Relaxed surfaces of Ti5Ge4 (Pnma)

Miller indices refer to the conventional cell with roughly a = 6.7 Å, b = 12.8 Å, c = 6.8 Å. A slab's termination, or an adsorbate's site, needn't be the most stable one. Unless it was free, the lattice is the bulk crystal's, which may come from another functional.

A (010) slab with Ge2 beyond the crystal's formula (34 Ge and 40 Ti atoms), relaxed in r2SCAN:
74
Lattice="9.4812 0 0 0.1491 9.4801 0 0 0 28.506" pbc="T T F"
Ge 7.973 0.203 7.47
Ge 0.99 8.607 8.324
Ge 5.831 8.574 8.304
Ge 0.938 3.853 8.385
Ge 5.709 3.907 8.394
Ti 0.055 1.492 9.246
Ti 6.401 1.5 9.242
Ti 3.472 9.418 9.201
Ti 3.339 3.205 9.272
Ti 8.107 4.62 9.317
Ti 1.574 6.213 9.268
Ti 5.043 6.231 9.275
Ti 8.154 7.871 9.423
Ge 2.04 1.54 10.92
Ge 3.316 7.491 10.882
Ge 7.981 2.721 11.008
Ge 6.866 6.266 11.037
Ge 4.566 1.546 11.056
Ti 0.907 3.89 11.105
Ti 5.651 3.907 11.115
Ge 3.276 4.982 11.065
Ti 0.975 8.64 11.08
Ti 5.721 8.631 11.075
Ge 7.929 0.225 11.155
Ge 9.375 6.274 11.155
Ti 0.173 1.51 12.65
Ti 4.915 6.29 12.639
Ti 3.369 9.352 12.617
Ti 8.039 4.604 12.678
Ti 6.349 1.486 13.04
Ti 3.331 3.137 12.986
Ti 1.73 6.203 13.031
Ti 8.13 7.878 13.047
Ge 0.831 3.662 13.747
Ge 1.21 8.714 13.745
Ge 5.849 4.013 13.758
Ge 5.617 8.419 13.767
Ge 4.013 1.061 14.739
Ge 3.781 5.467 14.748
Ge 8.42 0.766 14.761
Ge 8.799 5.818 14.759
Ti 1.5 1.602 15.459
Ti 7.901 3.277 15.475
Ti 6.299 6.343 15.52
Ti 3.281 7.994 15.466
Ti 1.591 4.876 15.828
Ti 6.261 0.128 15.889
Ti 4.716 3.19 15.867
Ti 9.458 7.97 15.857
Ti 3.909 0.849 17.432
Ti 8.655 0.84 17.426
Ge 0.255 3.206 17.351
Ge 6.355 4.498 17.441
Ti 3.98 5.574 17.391
Ti 8.723 5.59 17.401
Ge 1.701 9.255 17.351
Ge 2.764 3.214 17.469
Ge 1.649 6.759 17.498
Ge 5.064 7.934 17.451
Ge 6.314 1.989 17.624
Ge 7.59 7.94 17.586
Ti 1.477 1.609 19.083
Ti 4.588 3.249 19.231
Ti 8.057 3.267 19.238
Ti 1.524 4.86 19.189
Ti 6.292 6.275 19.234
Ti 6.158 0.062 19.305
Ti 3.229 7.98 19.264
Ti 9.576 7.988 19.26
Ge 3.921 5.573 20.112
Ge 8.692 5.627 20.121
Ge 3.799 0.906 20.203
Ge 8.64 0.873 20.182
Ge 1.657 9.277 21.036

A (010) slab with Ge8Ti2 beyond the crystal's formula (40 Ge and 42 Ti atoms), relaxed in r2SCAN:
82
Lattice="6.7568 0 0 0 13.3026 0 0 0 29.897" pbc="T T F"
Ge 6.486 1.046 7.949
Ti 2.188 13.114 7.869
Ge 4.464 5.036 7.98
Ge 5.864 7.665 8.004
Ge 4.006 11.214 8.055
Ge 3.296 1.977 9.009
Ge 3.296 8.776 9.044
Ge 0.04 12.028 9.015
Ge 0.058 5.394 9.057
Ti 5.536 3.209 9.839
Ti 2.422 4.329 9.863
Ti 1.061 7.658 9.917
Ti 5.527 9.884 9.946
Ti 2.233 11.041 9.999
Ti 4.571 13.223 9.961
Ti 1.146 0.948 10.107
Ti 4.545 6.646 10.066
Ge 0.839 3.05 11.596
Ti 3.387 2.158 11.732
Ge 2.513 6.335 11.655
Ge 0.835 9.653 11.663
Ge 5.795 1.241 11.811
Ge 4.363 4.55 11.773
Ti 0.008 5.495 11.771
Ge 5.81 7.92 11.849
Ti 3.367 8.803 11.786
Ge 4.341 11.203 11.815
Ti 0.006 12.124 11.789
Ge 2.588 12.977 11.775
Ti 1.145 1.043 13.342
Ti 2.211 4.313 13.307
Ti 1.168 7.656 13.356
Ti 2.208 10.944 13.363
Ti 5.578 3.241 13.723
Ti 4.559 6.553 13.719
Ti 4.572 13.206 13.745
Ti 5.574 9.895 13.759
Ge 3.156 2.066 14.429
Ge 0.231 5.383 14.438
Ge 0.232 12.049 14.443
Ge 3.162 8.698 14.468
Ge 3.595 4.605 15.429
Ge 6.525 1.254 15.454
Ge 6.526 7.92 15.459
Ge 3.6 11.236 15.468
Ti 1.183 3.407 16.138
Ti 2.185 0.097 16.152
Ti 2.197 6.749 16.178
Ti 1.179 10.062 16.174
Ti 4.549 2.359 16.534
Ti 5.588 5.646 16.541
Ti 4.546 8.99 16.59
Ti 5.612 12.26 16.555
Ge 0.947 5.383 18.048
Ge 4.169 0.326 18.122
Ti 6.751 1.179 18.108
Ge 2.415 2.1 18.082
Ti 3.389 4.5 18.111
Ti 6.749 7.808 18.126
Ge 2.393 8.753 18.124
Ge 0.962 12.062 18.086
Ge 5.922 3.65 18.234
Ge 4.244 6.968 18.242
Ti 3.369 11.145 18.165
Ge 5.918 10.253 18.301
Ti 2.212 6.657 19.831
Ti 5.611 12.355 19.79
Ti 2.186 0.08 19.936
Ti 4.524 2.262 19.898
Ti 1.23 3.419 19.951
Ti 5.696 5.644 19.98
Ti 4.335 8.973 20.034
Ti 1.221 10.093 20.058
Ge 6.699 7.909 20.84
Ge 6.717 1.274 20.882
Ge 3.46 4.527 20.853
Ge 3.461 11.326 20.888
Ge 2.751 2.089 21.842
Ge 0.893 5.637 21.893
Ge 2.293 8.267 21.917
Ge 0.271 12.257 21.948
Ti 4.568 0.189 22.028

A (010) slab with Ge4Ti2 beyond the crystal's formula (36 Ge and 42 Ti atoms), relaxed in r2SCAN:
78
Lattice="9.4812 0 0 0.1491 9.4801 0 0 0 29.897" pbc="T T F"
Ti 6.487 6.249 7.916
Ge 3.913 5.311 7.999
Ge 9.133 6.279 8.096
Ge 0.839 3.738 9.04
Ge 5.752 3.873 9.029
Ge 1.027 8.556 9.015
Ge 5.784 8.569 9.018
Ti 0.059 1.386 9.932
Ti 3.274 3.305 9.924
Ti 1.73 6.135 9.886
Ti 6.335 1.426 9.998
Ti 8.046 4.691 9.979
Ti 8.108 7.886 9.998
Ti 3.399 9.261 9.97
Ti 5.002 6.261 10.144
Ge 2.027 1.542 11.578
Ge 4.519 1.551 11.735
Ge 7.995 2.715 11.65
Ge 3.283 7.439 11.721
Ge 7.935 0.204 11.802
Ti 0.915 3.891 11.761
Ti 5.658 3.889 11.777
Ge 6.907 6.303 11.792
Ge 9.411 6.279 11.781
Ti 0.984 8.644 11.772
Ti 5.705 8.641 11.785
Ge 3.282 4.937 11.853
Ti 0.163 1.519 13.326
Ti 8.072 4.594 13.348
Ti 3.346 9.399 13.322
Ti 4.944 6.258 13.385
Ti 6.357 1.459 13.692
Ti 3.334 3.095 13.71
Ti 1.694 6.211 13.742
Ti 8.132 7.881 13.737
Ge 0.837 3.661 14.443
Ge 5.887 3.971 14.425
Ge 5.605 8.434 14.45
Ge 1.206 8.733 14.46
Ge 8.424 0.747 15.437
Ge 4.025 1.046 15.447
Ge 3.743 5.509 15.472
Ge 8.794 5.819 15.454
Ti 1.498 1.599 16.16
Ti 7.937 3.269 16.155
Ti 6.296 6.385 16.187
Ti 3.273 8.021 16.205
Ti 4.686 3.222 16.512
Ti 1.559 4.886 16.549
Ti 6.284 0.081 16.575
Ti 9.468 7.961 16.571
Ge 6.349 4.543 18.044
Ti 3.925 0.839 18.112
Ti 8.646 0.836 18.125
Ge 0.219 3.201 18.116
Ge 2.724 3.177 18.105
Ti 3.972 5.591 18.12
Ti 8.715 5.589 18.136
Ge 1.695 9.276 18.095
Ge 6.348 2.041 18.176
Ge 1.635 6.765 18.247
Ge 5.112 7.929 18.162
Ge 7.604 7.938 18.319
Ti 4.628 3.219 19.753
Ti 6.231 0.219 19.927
Ti 1.522 1.594 19.899
Ti 1.584 4.789 19.918
Ti 3.295 8.054 19.899
Ti 7.9 3.345 20.011
Ti 6.356 6.175 19.973
Ti 9.571 8.094 19.965
Ge 3.847 0.911 20.879
Ge 8.604 0.924 20.882
Ge 3.878 5.607 20.868
Ge 8.791 5.742 20.857
Ge 0.498 3.201 21.801
Ge 5.717 4.169 21.898
Ti 3.143 3.231 21.981

A (010) slab with Ge6Ti2 beyond the crystal's formula (38 Ge and 42 Ti atoms), relaxed in r2SCAN:
80
Lattice="6.6513 0 0 0 13.5135 0 0 0 29.897" pbc="T T F"
Ti 0.055 8.989 7.891
Ge 5.707 6.423 7.966
Ge 2.207 4.202 8.129
Ge 1.804 10.932 8.14
Ge 4.54 3.253 9.014
Ge 1.324 6.875 9.018
Ge 4.607 10.102 9.015
Ge 1.244 13.415 8.985
Ti 0.036 4.609 9.85
Ti 5.717 1.05 9.947
Ti 2.305 2.198 9.876
Ti 3.485 5.588 9.925
Ti 2.314 9.057 10.017
Ti 0.011 11.291 10.043
Ti 3.377 12.218 10.036
Ti 5.674 7.914 10.1
Ge 3.651 0.838 11.633
Ge 0.32 2.544 11.608
Ti 4.506 3.371 11.738
Ge 2.096 4.337 11.737
Ge 3.643 7.583 11.7
Ge 5.446 5.784 11.812
Ti 1.19 6.762 11.769
Ge 0.326 9.316 11.784
Ti 4.485 10.132 11.796
Ge 5.403 12.563 11.826
Ti 1.179 13.511 11.758
Ge 2.067 11.082 11.865
Ti 5.669 1.175 13.324
Ti 2.317 2.217 13.298
Ti 5.637 7.909 13.379
Ti 2.351 8.967 13.383
Ti 0.115 4.544 13.709
Ti 3.418 5.564 13.708
Ti 3.421 12.335 13.731
Ti 0.086 11.326 13.769
Ge 1.276 0.231 14.444
Ge 4.589 3.155 14.409
Ge 1.277 6.976 14.434
Ge 4.592 9.92 14.474
Ge 2.059 3.594 15.423
Ge 5.374 6.538 15.463
Ge 2.063 10.359 15.488
Ge 5.375 13.282 15.453
Ti 6.565 2.188 16.128
Ti 3.231 1.179 16.166
Ti 3.234 7.949 16.189
Ti 6.537 8.97 16.188
Ti 4.3 4.546 16.514
Ti 1.014 5.605 16.518
Ti 4.334 11.296 16.599
Ti 0.982 12.338 16.573
Ge 4.584 2.431 18.032
Ti 5.472 0.002 18.139
Ge 1.248 0.951 18.071
Ti 2.167 3.382 18.101
Ge 6.326 4.197 18.113
Ti 5.462 6.751 18.128
Ge 1.206 7.729 18.085
Ge 3.008 5.93 18.197
Ge 4.555 9.177 18.16
Ti 2.145 10.142 18.159
Ge 6.332 10.97 18.289
Ge 3 12.676 18.264
Ti 0.977 5.599 19.797
Ti 3.274 1.296 19.861
Ti 6.641 2.223 19.854
Ti 4.337 4.457 19.88
Ti 0.935 12.464 19.95
Ti 3.166 7.925 19.972
Ti 6.615 8.905 20.047
Ti 4.346 11.316 20.021
Ge 5.407 0.098 20.912
Ge 2.045 3.411 20.882
Ge 5.327 6.638 20.879
Ge 2.111 10.26 20.883
Ge 4.848 2.582 21.757
Ge 4.444 9.311 21.768
Ge 0.944 7.091 21.931
Ti 6.597 4.524 22.006

A (010) slab with Ge4Ti2 beyond the crystal's formula (20 Ge and 22 Ti atoms), relaxed in r2SCAN:
42
Lattice="6.6513 0 0 0 6.7568 0 0 0 27.4931" pbc="T T F"
Ge 3.604 0.679 7.286
Ge 0.279 2.699 7.286
Ti 1.129 0.104 7.351
Ti 4.455 3.275 7.351
Ge 2.088 4.461 7.362
Ge 5.414 5.674 7.362
Ti 5.614 1.123 8.875
Ti 2.288 2.255 8.875
Ti 0.092 4.567 9.436
Ti 3.417 5.568 9.436
Ge 1.263 0.265 10.04
Ge 4.588 3.113 10.04
Ge 2.086 3.61 11.047
Ge 5.412 6.525 11.047
Ti 3.262 1.191 11.756
Ti 6.588 2.187 11.756
Ti 4.357 4.509 12.145
Ti 1.031 5.627 12.145
Ge 1.244 1.016 13.747
Ge 4.57 2.362 13.747
Ti 2.2 3.399 13.747
Ge 6.373 4.138 13.747
Ge 3.047 5.997 13.747
Ti 5.525 6.736 13.747
Ti 4.357 4.509 15.348
Ti 1.031 5.627 15.348
Ti 3.262 1.191 15.737
Ti 6.588 2.187 15.737
Ge 2.086 3.61 16.446
Ge 5.412 6.525 16.446
Ge 1.263 0.265 17.453
Ge 4.588 3.113 17.453
Ti 0.092 4.567 18.057
Ti 3.417 5.568 18.057
Ti 5.614 1.123 18.618
Ti 2.288 2.255 18.618
Ti 1.129 0.104 20.142
Ti 4.455 3.275 20.142
Ge 2.088 4.461 20.132
Ge 5.414 5.674 20.132
Ge 3.604 0.679 20.207
Ge 0.279 2.699 20.207

A (010) slab with Ge2Ti2 beyond the crystal's formula (34 Ge and 42 Ti atoms), relaxed in r2SCAN:
76
Lattice="9.4812 0 0 0.1491 9.4801 0 0 0 29.897" pbc="T T F"
Ti 6.808 6.218 8.017
Ge 9.33 6.196 8.109
Ge 0.939 3.848 9.037
Ge 5.736 3.941 8.986
Ge 5.766 8.497 8.983
Ge 1.059 8.576 9.037
Ti 0.086 1.428 9.926
Ti 6.322 1.443 9.96
Ti 3.346 3.279 9.958
Ti 8.074 4.684 10.001
Ti 8.133 7.851 9.972
Ti 3.43 9.269 9.978
Ti 1.671 6.197 10.06
Ti 4.958 6.206 10.11
Ge 2.034 1.543 11.585
Ge 7.985 2.709 11.648
Ge 4.538 1.545 11.745
Ge 6.88 6.297 11.75
Ge 3.308 7.451 11.737
Ge 7.94 0.2 11.767
Ti 0.907 3.893 11.778
Ti 5.656 3.891 11.765
Ge 3.276 4.949 11.843
Ti 0.993 8.641 11.782
Ti 5.707 8.634 11.764
Ge 9.368 6.29 11.854
Ti 0.16 1.517 13.316
Ti 3.343 9.408 13.333
Ti 8.042 4.588 13.355
Ti 4.959 6.254 13.375
Ti 6.366 1.456 13.69
Ti 3.324 3.099 13.71
Ti 1.709 6.209 13.739
Ti 8.12 7.896 13.743
Ge 0.825 3.669 14.444
Ge 5.87 3.965 14.429
Ge 5.601 8.434 14.443
Ge 1.201 8.731 14.464
Ge 8.429 0.749 15.433
Ge 4.03 1.046 15.454
Ge 3.761 5.515 15.468
Ge 8.805 5.811 15.453
Ti 1.51 1.584 16.154
Ti 7.921 3.271 16.158
Ti 6.306 6.381 16.187
Ti 3.264 8.024 16.207
Ti 4.671 3.226 16.522
Ti 1.588 4.892 16.542
Ti 6.287 0.072 16.564
Ti 9.47 7.963 16.581
Ge 0.263 3.19 18.043
Ti 3.924 0.846 18.133
Ti 8.637 0.839 18.115
Ge 2.75 3.183 18.147
Ge 6.354 4.531 18.054
Ti 3.975 5.589 18.132
Ti 8.723 5.587 18.119
Ge 1.69 9.281 18.13
Ge 6.322 2.029 18.16
Ge 1.645 6.771 18.249
Ge 5.092 7.935 18.152
Ge 7.596 7.937 18.312
Ti 4.672 3.275 19.787
Ti 7.959 3.283 19.837
Ti 6.201 0.211 19.919
Ti 1.498 1.629 19.925
Ti 1.557 4.796 19.896
Ti 6.284 6.201 19.939
Ti 3.309 8.037 19.937
Ti 9.544 8.052 19.971
Ge 8.571 0.904 20.86
Ge 3.864 0.983 20.914
Ge 3.894 5.539 20.911
Ge 8.691 5.632 20.86
Ge 0.3 3.284 21.788
Ti 2.822 3.262 21.88

A (010) slab with Ge8Ti4 beyond the crystal's formula (40 Ge and 44 Ti atoms), relaxed in r2SCAN:
84
Lattice="6.6513 0 0 0 13.5135 0 0 0 29.897" pbc="T T F"
Ge 2.273 4.529 7.907
Ge 5.605 12.353 7.907
Ge 5.436 6.012 8.03
Ti 3.549 7.686 8
Ti 0.224 9.215 8.002
Ge 2.114 10.887 8.03
Ge 1.258 0.016 9.044
Ge 4.58 3.362 9.037
Ge 1.207 6.862 8.995
Ge 4.534 10.034 9.002
Ti 5.658 0.988 9.854
Ti 2.333 2.384 9.856
Ti 0.071 4.602 9.899
Ti 3.4 12.289 9.903
Ti 3.4 5.66 10.04
Ti 0.079 11.237 10.045
Ti 5.595 7.875 10.058
Ti 2.269 9.025 10.056
Ge 3.63 0.852 11.57
Ge 0.299 2.515 11.572
Ti 4.489 3.381 11.741
Ge 2.065 4.336 11.794
Ge 5.421 5.792 11.831
Ti 1.169 6.764 11.769
Ge 3.627 7.592 11.778
Ge 0.309 9.311 11.777
Ti 4.498 10.131 11.784
Ge 2.103 11.108 11.838
Ge 5.396 12.547 11.803
Ti 1.165 13.506 11.758
Ti 5.65 1.149 13.293
Ti 2.317 2.198 13.282
Ti 5.636 7.924 13.388
Ti 2.32 9.002 13.398
Ti 0.089 4.546 13.72
Ti 3.411 5.559 13.741
Ti 3.42 12.349 13.746
Ti 0.093 11.329 13.766
Ge 1.257 0.228 14.445
Ge 4.585 3.125 14.403
Ge 1.267 6.983 14.436
Ge 4.59 9.936 14.479
Ge 2.061 3.577 15.418
Ge 5.384 6.531 15.461
Ge 2.067 10.389 15.494
Ge 5.395 13.285 15.452
Ti 6.558 2.184 16.131
Ti 3.231 1.165 16.151
Ti 3.241 7.955 16.156
Ti 6.562 8.968 16.177
Ti 4.332 4.512 16.499
Ti 1.015 5.59 16.509
Ti 4.334 11.315 16.615
Ti 1.002 12.364 16.604
Ti 5.486 0.008 18.139
Ge 1.256 0.966 18.094
Ge 4.548 2.405 18.059
Ti 2.154 3.382 18.113
Ge 6.342 4.203 18.12
Ge 3.025 5.922 18.119
Ti 5.482 6.749 18.128
Ge 1.23 7.721 18.066
Ge 4.586 9.178 18.103
Ti 2.163 10.133 18.156
Ge 6.352 10.999 18.325
Ge 3.021 12.661 18.327
Ti 4.383 4.488 19.841
Ti 1.056 5.639 19.839
Ti 6.572 2.276 19.852
Ti 3.251 7.854 19.857
Ti 3.251 1.225 19.994
Ti 6.58 8.912 19.998
Ti 4.319 11.13 20.041
Ti 0.993 12.526 20.043
Ge 2.117 3.479 20.895
Ge 5.445 6.652 20.902
Ge 2.072 10.151 20.86
Ge 5.394 13.498 20.853
Ge 4.538 2.627 21.867
Ti 6.428 4.298 21.895
Ti 3.102 5.827 21.896
Ge 1.215 7.502 21.867
Ge 1.046 1.16 21.99
Ge 4.379 8.985 21.99

A (010) slab with Ge6Ti4 beyond the crystal's formula (38 Ge and 44 Ti atoms), relaxed in r2SCAN:
82
Lattice="9.4812 0 0 0.1491 9.4801 0 0 0 29.897" pbc="T T F"
Ti 3.476 7.809 7.896
Ge 4.176 0.907 7.966
Ge 3.716 5.247 7.986
Ti 6.628 6.272 7.955
Ge 9.208 6.324 8.06
Ge 5.779 3.982 8.981
Ge 1.054 8.57 8.98
Ge 5.81 8.586 8.987
Ge 0.889 3.753 9.063
Ti 3.335 3.164 9.801
Ti 1.76 6.177 9.908
Ti 0.125 1.423 9.972
Ti 6.233 1.522 9.96
Ti 8.09 4.722 9.95
Ti 8.13 7.882 9.967
Ti 4.912 6.33 10.099
Ti 3.376 9.283 10.112
Ge 7.984 2.728 11.62
Ge 2.045 1.58 11.656
Ti 5.66 3.895 11.734
Ge 6.885 6.307 11.738
Ge 7.921 0.226 11.762
Ge 4.541 1.56 11.82
Ti 0.9 3.9 11.776
Ge 3.282 4.897 11.778
Ge 9.402 6.295 11.778
Ge 3.261 7.419 11.81
Ti 5.707 8.647 11.782
Ti 0.976 8.656 11.761
Ti 0.13 1.533 13.318
Ti 8.052 4.612 13.323
Ti 4.952 6.223 13.369
Ti 3.346 9.414 13.367
Ti 6.388 1.45 13.705
Ti 3.32 3.129 13.734
Ti 1.691 6.204 13.739
Ti 8.132 7.882 13.719
Ge 5.891 3.962 14.424
Ge 5.611 8.412 14.43
Ge 0.809 3.674 14.459
Ge 1.19 8.743 14.455
Ge 8.441 0.737 15.442
Ge 8.822 5.806 15.438
Ge 4.019 1.068 15.467
Ge 3.739 5.518 15.473
Ti 1.498 1.598 16.178
Ti 7.94 3.276 16.158
Ti 6.31 6.351 16.163
Ti 3.243 8.03 16.192
Ti 6.284 0.066 16.53
Ti 4.679 3.257 16.528
Ti 1.578 4.868 16.574
Ti 9.5 7.947 16.579
Ti 3.923 0.833 18.115
Ti 8.655 0.824 18.136
Ge 6.369 2.061 18.087
Ge 0.228 3.185 18.118
Ge 6.348 4.583 18.119
Ti 8.73 5.58 18.121
Ge 5.089 7.92 18.077
Ge 1.709 9.254 18.135
Ge 2.745 3.173 18.159
Ti 3.97 5.585 18.163
Ge 7.586 7.9 18.241
Ge 1.646 6.752 18.277
Ti 6.255 0.197 19.785
Ti 4.718 3.15 19.798
Ti 1.501 1.598 19.93
Ti 1.54 4.758 19.947
Ti 3.397 7.958 19.937
Ti 9.505 8.057 19.925
Ti 7.871 3.303 19.989
Ti 6.295 6.316 20.096
Ge 8.741 5.727 20.834
Ge 3.82 0.894 20.91
Ge 8.577 0.91 20.917
Ge 3.851 5.498 20.916
Ge 0.423 3.157 21.837
Ti 3.002 3.208 21.942
Ge 5.914 4.233 21.911
Ge 5.454 8.573 21.931
Ti 6.154 1.671 22.001
